Relaxed structures: I41/amd Sn(100) on Pnma Pd3B(010)

6 cells of Sn(100) on 4 of Pd3B(010), with [013] along [100]; the film is strained by +0.0% and −4.8% in the plane and +2.3% along its normal. The learned potential PET-MAD placed the film on the substrate, for up to three pairs of terminations. DFT then relaxed up to 6 Å on each side of the interface, with the rest of the substrate held and the rest of the film rigid, and the same atoms of each slab alone.

The interface (B32Pd96Sn48), relaxed in r2SCAN+rVV10:
176
Lattice="0 10.9473 0 -9.7034 -5.4737 0 0 0 38.4" pbc="T T F"
Pd -8.872 -3.783 6.7
Pd -8.124 -1.048 6.702
Pd -3.272 -1.048 6.702
Pd -8.872 1.691 6.7
Pd -4.02 1.691 6.7
Pd -8.124 4.426 6.702
Pd -3.272 4.426 6.702
Pd -4.02 7.165 6.7
Pd -6.482 -2.986 7.929
Pd -5.657 -0.249 7.934
Pd -0.805 -0.249 7.934
Pd -6.482 2.488 7.929
Pd -1.63 2.488 7.929
Pd -5.657 5.225 7.934
Pd -0.805 5.225 7.934
Pd -1.63 7.962 7.929
B -9.379 -2.15 8.009
B -4.527 -2.15 8.009
B -7.61 0.587 8.005
B -2.758 0.587 8.005
B -9.379 3.324 8.009
B -4.527 3.324 8.009
B -7.61 6.061 8.005
B -2.758 6.061 8.005
Pd -8.839 -3.727 9.374
Pd -8.146 -0.989 9.376
Pd -3.294 -0.989 9.376
Pd -8.839 1.747 9.374
Pd -3.987 1.747 9.374
Pd -8.146 4.485 9.376
Pd -3.294 4.485 9.376
Pd -3.987 7.22 9.374
Pd -5.717 -1.784 10.405
Pd -6.415 0.953 10.404
Pd -1.563 0.953 10.404
Pd -5.717 3.689 10.405
Pd -0.866 3.689 10.405
Pd -6.415 6.427 10.404
Pd -1.563 6.427 10.404
Pd -0.866 9.163 10.405
Pd -8.039 -2.529 11.773
B -6.963 -0.612 11.773
B -2.111 -0.612 11.773
Pd -8.941 0.208 11.773
Pd -4.09 0.208 11.773
B -5.167 2.125 11.773
B -0.315 2.125 11.773
Pd -8.039 2.945 11.773
Pd -3.188 2.945 11.773
B -6.963 4.862 11.773
B -2.111 4.862 11.773
Pd -8.941 5.682 11.773
Pd -4.09 5.682 11.773
B -5.167 7.599 11.773
B -0.315 7.599 11.773
Pd -3.188 8.418 11.773
Pd -5.698 -1.752 13.133
Pd -6.431 0.985 13.133
Pd -1.579 0.985 13.133
Pd -5.698 3.722 13.133
Pd -0.847 3.722 13.133
Pd -6.431 6.458 13.133
Pd -1.579 6.458 13.133
Pd -0.847 9.195 13.133
Pd -8.857 -3.722 14.217
Pd -8.124 -0.985 14.217
Pd -3.272 -0.985 14.217
Pd -8.857 1.752 14.217
Pd -4.005 1.752 14.217
Pd -8.124 4.489 14.217
Pd -3.272 4.489 14.217
Pd -4.005 7.226 14.217
Pd -6.516 -2.945 15.577
B -9.388 -2.125 15.577
B -4.537 -2.125 15.577
Pd -5.614 -0.208 15.577
Pd -0.762 -0.208 15.577
B -7.593 0.612 15.577
B -2.741 0.612 15.577
Pd -6.516 2.529 15.577
Pd -1.664 2.529 15.577
B -9.388 3.348 15.577
B -4.537 3.348 15.577
Pd -5.614 5.266 15.577
Pd -0.762 5.266 15.577
B -7.593 6.085 15.577
B -2.741 6.085 15.577
Pd -1.664 8.002 15.577
Pd -8.864 -3.713 16.934
Pd -8.105 -0.981 16.931
Pd -3.262 -0.974 16.938
Pd -8.865 1.76 16.933
Pd -4.021 1.759 16.93
Pd -8.103 4.493 16.931
Pd -3.261 4.5 16.937
Pd -4.02 7.234 16.931
Pd -5.678 -1.737 18.02
Pd -6.449 1 18.023
Pd -1.599 1.013 18.019
Pd -5.677 3.737 18.024
Pd -0.827 3.749 18.019
Pd -6.447 6.474 18.022
Pd -1.598 6.486 18.024
Pd -0.826 9.223 18.02
B -7.002 -0.64 19.241
B -5.125 2.097 19.24
B -7.002 4.834 19.241
B -5.118 7.569 19.231
B -2.152 -0.609 19.255
B -0.276 2.131 19.252
B -2.146 4.866 19.261
B -0.277 7.605 19.258
Pd -8.043 -2.543 19.418
Pd -8.946 0.205 19.357
Pd -4.086 0.195 19.412
Pd -8.045 2.931 19.417
Pd -3.181 2.941 19.367
Pd -8.945 5.68 19.357
Pd -4.081 5.669 19.412
Pd -3.175 8.412 19.371
Pd -5.7 -1.85 20.756
Pd -6.415 0.886 20.768
Pd -1.548 0.941 20.766
Pd -5.711 3.625 20.765
Pd -0.875 3.683 20.769
Pd -6.407 6.362 20.765
Pd -1.539 6.417 20.781
Pd -0.868 9.158 20.771
Sn -8.542 -0.395 21.983
Sn -3.613 2.295 21.981
Sn -8.527 5.066 21.982
Sn -3.602 7.78 21.991
Sn -7.072 -2.959 22.787
Sn -5.074 -0.253 22.811
Sn -7.06 2.5 22.81
Sn -5.078 5.232 22.817
Sn -2.142 -0.601 22.903
Sn -0.295 2.134 22.896
Sn -2.16 4.857 22.9
Sn -0.284 7.623 22.913
Sn -8.509 -0.296 25.613
Sn -3.647 2.441 25.585
Sn -8.464 5.055 25.605
Sn -3.625 7.797 25.567
Sn -6.884 -3.057 25.718
Sn -5.247 -0.437 25.726
Sn -6.772 2.316 25.725
Sn -5.331 5.163 25.733
Sn -2.033 -0.252 25.772
Sn -0.371 2.362 25.77
Sn -1.932 5.083 25.771
Sn -0.505 7.952 25.775
Sn -6.802 -3.212 28.694
Sn -8.419 -0.476 28.694
Sn -1.95 -0.476 28.694
Sn -5.332 -0.265 28.691
Sn -3.567 2.261 28.694
Sn -6.949 2.471 28.691
Sn -0.48 2.471 28.691
Sn -5.185 4.998 28.694
Sn -8.566 5.208 28.691
Sn -2.097 5.208 28.691
Sn -0.333 7.735 28.694
Sn -3.714 7.945 28.691
Sn -6.94 -3.006 31.674
Sn -5.195 -0.46 31.672
Sn -8.558 -0.269 31.674
Sn -2.089 -0.269 31.674
Sn -6.812 2.276 31.672
Sn -0.343 2.276 31.672
Sn -3.706 2.468 31.674
Sn -8.43 5.013 31.672
Sn -1.961 5.013 31.672
Sn -5.323 5.204 31.674
Sn -3.578 7.75 31.672
Sn -0.471 7.941 31.674

The strained slab of I41/amd Sn(100) alone (Sn48), relaxed in r2SCAN+rVV10:
48
Lattice="0 10.9473 0 -9.7034 -5.4737 0 0 0 22.4" pbc="T T F"
Sn -6.91 -2.98 6.791
Sn -5.199 -0.348 6.789
Sn -8.527 -0.243 6.791
Sn -2.059 -0.243 6.791
Sn -6.816 2.389 6.789
Sn -0.347 2.389 6.789
Sn -3.676 2.494 6.791
Sn -8.433 5.126 6.789
Sn -1.964 5.126 6.789
Sn -5.293 5.231 6.791
Sn -3.581 7.863 6.789
Sn -0.441 7.967 6.791
Sn -6.863 -3.028 9.722
Sn -8.48 -0.291 9.722
Sn -5.248 -0.3 9.72
Sn -2.011 -0.291 9.722
Sn -6.865 2.437 9.72
Sn -3.628 2.445 9.722
Sn -0.396 2.437 9.72
Sn -8.482 5.174 9.72
Sn -5.246 5.182 9.722
Sn -2.014 5.174 9.72
Sn -3.631 7.911 9.72
Sn -0.394 7.919 9.722
Sn -6.792 -3.137 12.691
Sn -8.409 -0.4 12.691
Sn -1.94 -0.4 12.691
Sn -5.321 -0.19 12.689
Sn -3.557 2.337 12.691
Sn -6.939 2.547 12.689
Sn -0.47 2.547 12.689
Sn -5.175 5.074 12.691
Sn -8.556 5.284 12.689
Sn -2.087 5.284 12.689
Sn -0.323 7.811 12.691
Sn -3.704 8.021 12.689
Sn -6.93 -2.93 15.671
Sn -5.185 -0.385 15.669
Sn -8.547 -0.193 15.671
Sn -2.079 -0.193 15.671
Sn -6.802 2.352 15.669
Sn -0.333 2.352 15.669
Sn -3.696 2.543 15.671
Sn -8.419 5.089 15.669
Sn -1.95 5.089 15.669
Sn -5.313 5.28 15.671
Sn -3.568 7.826 15.669
Sn -0.461 8.017 15.671
